Relaxed structures: Nb24Al27Co

A second Co atom was put on Al sites at different distances from the first, in Co-doped Nb6Al7. All runs used one cell of 52 atoms, in which the atoms and the lattice relaxed.

Nb24Al27Co (R-3m), relaxed in r2SCAN:
{"group": "R-3m", "cell": {"a": 10.326, "c": 27.263}, "sites": [["Al", "9e", 0, 0.5, 0], ["Al", "18h", 0.0821, 0.1642, 0.2543], ["Al", "18h", 0.0827, 0.1655, 0.0712], ["Al", "36i", 0.0032, 0.2522, 0.5883], ["Co", "3a", 0, 0, 0], ["Nb", "6c", 0, 0, 0.1632], ["Nb", "6c", 0, 0, 0.3516], ["Nb", "6c", 0, 0, 0.4554], ["Nb", "18h", 0.0026, 0.5013, 0.8331], ["Nb", "18h", 0.0029, 0.5014, 0.545], ["Nb", "18h", 0.0045, 0.5023, 0.3524]]}

Nb24Al27Co (R-3m), relaxed in PBEsol:
{"group": "R-3m", "cell": {"a": 10.279, "c": 27.116}, "sites": [["Al", "9e", 0, 0.5, 0], ["Al", "18h", 0.082, 0.164, 0.2542], ["Al", "18h", 0.0829, 0.1658, 0.0713], ["Al", "36i", 0.0032, 0.2522, 0.5881], ["Co", "3a", 0, 0, 0], ["Nb", "6c", 0, 0, 0.1633], ["Nb", "6c", 0, 0, 0.3516], ["Nb", "6c", 0, 0, 0.4554], ["Nb", "18h", 0.0027, 0.5013, 0.5449], ["Nb", "18h", 0.0029, 0.5015, 0.8331], ["Nb", "18h", 0.0042, 0.5021, 0.3524]]}

Nb12Al13Co (Cm), close pair, relaxed in r2SCAN:
{"group": "Cm", "cell": {"a": 17.775, "b": 10.302, "c": 10.865, "beta": 123.05}, "sites": [["Al", "2a", 0.0001, 0.5, 0.0003], ["Al", "2a", 0.1632, 0.5, 0.2363], ["Al", "2a", 0.3366, 0, 0.7637], ["Al", "2a", 0.3467, 0.5, 0.7869], ["Al", "4b", 0.0357, 0.1217, 0.2135], ["Al", "4b", 0.0359, 0.3717, 0.2346], ["Al", "4b", 0.0866, 0.249, 0.7646], ["Al", "4b", 0.2131, 0.123, 0.764], ["Al", "4b", 0.2148, 0.3771, 0.7662], ["Al", "4b", 0.2499, 0.249, 0.0007], ["Al", "4b", 0.2783, 0.1203, 0.2316], ["Al", "4b", 0.2864, 0.3761, 0.2361], ["Al", "4b", 0.4132, 0.251, 0.2347], ["Al", "4b", 0.4644, 0.1275, 0.7656], ["Al", "4b", 0.4695, 0.3761, 0.7843], ["Co", "2a", 0.0026, 0, 0.9983], ["Co", "2a", 0.1619, 0, 0.2337], ["Nb", "2a", 0.0427, 0, 0.6329], ["Nb", "2a", 0.045, 0.5, 0.6333], ["Nb", "2a", 0.1481, 0, 0.9451], ["Nb", "2a", 0.1482, 0.5, 0.9431], ["Nb", "2a", 0.1642, 0, 0.4885], ["Nb", "2a", 0.1677, 0.5, 0.5007], ["Nb", "2a", 0.3313, 0, 0.4984], ["Nb", "2a", 0.3357, 0.5, 0.5078], ["Nb", "2a", 0.3509, 0.5, 0.057], ["Nb", "2a", 0.3518, 0, 0.0552], ["Nb", "2a", 0.4533, 0, 0.3637], ["Nb", "2a", 0.4565, 0.5, 0.3632], ["Nb", "4b", 0.0841, 0.2478, 0.499], ["Nb", "4b", 0.1027, 0.25, 0.0569], ["Nb", "4b", 0.2043, 0.2481, 0.3663], ["Nb", "4b", 0.2957, 0.2512, 0.6358], ["Nb", "4b", 0.397, 0.2481, 0.9422], ["Nb", "4b", 0.4151, 0.2505, 0.4999]]}

Nb12Al13Co (Cm), close pair, relaxed in PBEsol:
{"group": "Cm", "cell": {"a": 17.692, "b": 10.255, "c": 10.81, "beta": 123.09}, "sites": [["Al", "2a", 0.0001, 0.5, 0.0003], ["Al", "2a", 0.1635, 0.5, 0.237], ["Al", "2a", 0.3364, 0, 0.7631], ["Al", "2a", 0.3465, 0.5, 0.7868], ["Al", "4b", 0.0357, 0.1219, 0.2138], ["Al", "4b", 0.0361, 0.3718, 0.2354], ["Al", "4b", 0.0864, 0.249, 0.7639], ["Al", "4b", 0.2131, 0.1229, 0.7635], ["Al", "4b", 0.2146, 0.3771, 0.7655], ["Al", "4b", 0.25, 0.2491, 0.0007], ["Al", "4b", 0.2784, 0.1205, 0.2319], ["Al", "4b", 0.2865, 0.3762, 0.2366], ["Al", "4b", 0.4134, 0.251, 0.2354], ["Al", "4b", 0.4642, 0.1274, 0.7649], ["Al", "4b", 0.4695, 0.3759, 0.7837], ["Co", "2a", 0.003, 0, 0.9986], ["Co", "2a", 0.1619, 0, 0.2338], ["Nb", "2a", 0.0427, 0, 0.6328], ["Nb", "2a", 0.0449, 0.5, 0.633], ["Nb", "2a", 0.148, 0, 0.9453], ["Nb", "2a", 0.1484, 0.5, 0.9432], ["Nb", "2a", 0.1642, 0, 0.4885], ["Nb", "2a", 0.1679, 0.5, 0.5009], ["Nb", "2a", 0.3309, 0, 0.4978], ["Nb", "2a", 0.3356, 0.5, 0.5077], ["Nb", "2a", 0.351, 0.5, 0.0571], ["Nb", "2a", 0.3517, 0, 0.0551], ["Nb", "2a", 0.4533, 0, 0.364], ["Nb", "2a", 0.4567, 0.5, 0.3637], ["Nb", "4b", 0.0841, 0.2476, 0.499], ["Nb", "4b", 0.1026, 0.2495, 0.057], ["Nb", "4b", 0.2043, 0.248, 0.3665], ["Nb", "4b", 0.2956, 0.2513, 0.6356], ["Nb", "4b", 0.3972, 0.2483, 0.9422], ["Nb", "4b", 0.4151, 0.2505, 0.5]]}

Nb12Al13Co (P1), middle pair, relaxed in r2SCAN:
52
Lattice="5.1177 -8.9088 0.0157 5.1557 8.9308 -0.001 0.0257 5.938 9.0871" pbc="T T T"
Al 5.14 0.008 0.01
Al 2.584 4.466 0.006
Co 5.151 8.913 0.001
Al 7.581 4.556 0.092
Nb 5.12 -5.905 0.535
Nb 2.606 -1.496 0.516
Nb 7.688 -1.495 0.525
Nb 5.149 2.966 0.498
Al 1.278 0.729 1.943
Al 5.243 7.371 1.94
Al 9.006 0.746 1.964
Al 6.459 0.765 2.148
Al 2.579 2.953 2.14
Al 7.655 3.023 2.14
Al 4.024 5.187 2.091
Al 3.783 -3.68 2.155
Al 6.397 -3.699 2.167
Al 5.134 -1.51 2.164
Al 3.833 0.754 2.151
Co 6.457 5.216 2.158
Nb 5.11 -5.954 3.312
Nb 2.545 -1.479 3.332
Nb 7.744 -1.48 3.317
Nb 5.15 2.977 3.345
Nb 7.728 1.503 4.541
Nb 2.598 4.483 4.539
Nb 7.707 4.493 4.55
Nb 5.204 5.957 4.49
Nb 5.174 8.908 4.454
Nb 5.117 -2.966 4.634
Nb 5.143 -0.016 4.571
Nb 2.562 1.475 4.559
Nb 5.176 11.919 5.743
Nb 5.155 2.975 5.781
Nb 2.566 7.425 5.759
Nb 7.754 7.434 5.788
Al 5.158 7.461 6.937
Al 3.9 9.658 6.929
Al 3.873 0.735 7.018
Al 6.407 0.731 6.974
Al 2.573 3.004 6.967
Al 7.733 3.011 6.972
Al 3.845 5.202 6.953
Al 6.469 5.202 6.965
Al 6.427 9.667 6.956
Al 1.295 5.205 7.134
Al 9.02 5.223 7.149
Al 5.142 -1.49 7.164
Nb 5.148 2.986 8.59
Nb 2.623 7.452 8.556
Nb 7.7 7.471 8.575
Nb 5.146 11.884 8.555

Nb12Al13Co (P1), middle pair, relaxed in PBEsol:
52
Lattice="5.0934 -8.8674 0.0164 5.1317 8.8895 -0.0011 0.0263 5.91 9.0387" pbc="T T T"
Al 5.115 0.009 0.01
Al 2.571 4.445 0.005
Co 5.128 8.87 0.001
Al 7.539 4.539 0.092
Nb 5.097 -5.879 0.533
Nb 2.594 -1.491 0.514
Nb 7.654 -1.487 0.522
Nb 5.127 2.953 0.496
Al 1.274 0.727 1.935
Al 5.221 7.335 1.931
Al 8.962 0.743 1.957
Al 3.767 -3.661 2.147
Al 3.815 0.751 2.148
Al 6.429 0.761 2.144
Al 2.567 2.938 2.135
Al 7.618 3.008 2.133
Al 4.005 5.16 2.084
Al 6.367 -3.681 2.161
Al 5.111 -1.504 2.158
Co 6.426 5.193 2.158
Nb 5.085 -5.926 3.297
Nb 2.534 -1.472 3.318
Nb 7.709 -1.475 3.302
Nb 5.126 2.963 3.331
Nb 5.151 8.867 4.432
Nb 5.12 -0.018 4.548
Nb 2.547 1.468 4.535
Nb 7.696 1.496 4.516
Nb 2.585 4.464 4.517
Nb 7.671 4.474 4.524
Nb 5.183 5.93 4.465
Nb 5.093 -2.953 4.609
Nb 5.131 2.96 5.749
Nb 2.556 7.39 5.725
Nb 5.153 11.863 5.71
Nb 7.718 7.4 5.756
Al 6.377 0.728 6.931
Al 2.562 2.99 6.923
Al 7.697 2.997 6.929
Al 3.828 5.177 6.91
Al 6.439 5.177 6.923
Al 5.135 7.427 6.896
Al 3.883 9.613 6.887
Al 6.397 9.622 6.915
Al 3.856 0.732 6.978
Al 5.118 -1.481 7.125
Al 1.292 5.18 7.094
Al 8.976 5.198 7.108
Nb 5.123 2.972 8.545
Nb 2.61 7.416 8.51
Nb 7.665 7.436 8.531
Nb 5.123 11.83 8.509

Nb12Al13Co (P2/m), far pair, relaxed in r2SCAN:
{"group": "P2/m", "cell": {"a": 8.936, "b": 5.162, "c": 9.511, "beta": 108.29}, "sites": [["Al", "1e", 0.5, 0.5, 0], ["Al", "2m", 0.0932, 0, 0.7841], ["Al", "2n", 0.408, 0.5, 0.235], ["Al", "4o", 0.1545, 0.2493, 0.2147], ["Al", "4o", 0.335, 0.2456, 0.763], ["Co", "1a", 0, 0, 0], ["Nb", "2m", 0.1623, 0, 0.4935], ["Nb", "2m", 0.3564, 0, 0.0568], ["Nb", "2m", 0.4528, 0, 0.3654], ["Nb", "2n", 0.042, 0.5, 0.6349], ["Nb", "2n", 0.1504, 0.5, 0.9415], ["Nb", "2n", 0.3287, 0.5, 0.4954]]}

Nb12Al13Co (P2/m), far pair, relaxed in PBEsol:
{"group": "P2/m", "cell": {"a": 8.891, "b": 5.138, "c": 9.46, "beta": 108.28}, "sites": [["Al", "1e", 0.5, 0.5, 0], ["Al", "2m", 0.0934, 0, 0.784], ["Al", "2n", 0.4084, 0.5, 0.2358], ["Al", "4o", 0.1548, 0.2495, 0.215], ["Al", "4o", 0.3348, 0.2454, 0.7624], ["Co", "1a", 0, 0, 0], ["Nb", "2m", 0.1621, 0, 0.4934], ["Nb", "2m", 0.3563, 0, 0.0568], ["Nb", "2m", 0.4529, 0, 0.3655], ["Nb", "2n", 0.0421, 0.5, 0.6349], ["Nb", "2n", 0.1499, 0.5, 0.9414], ["Nb", "2n", 0.3285, 0.5, 0.4955]]}
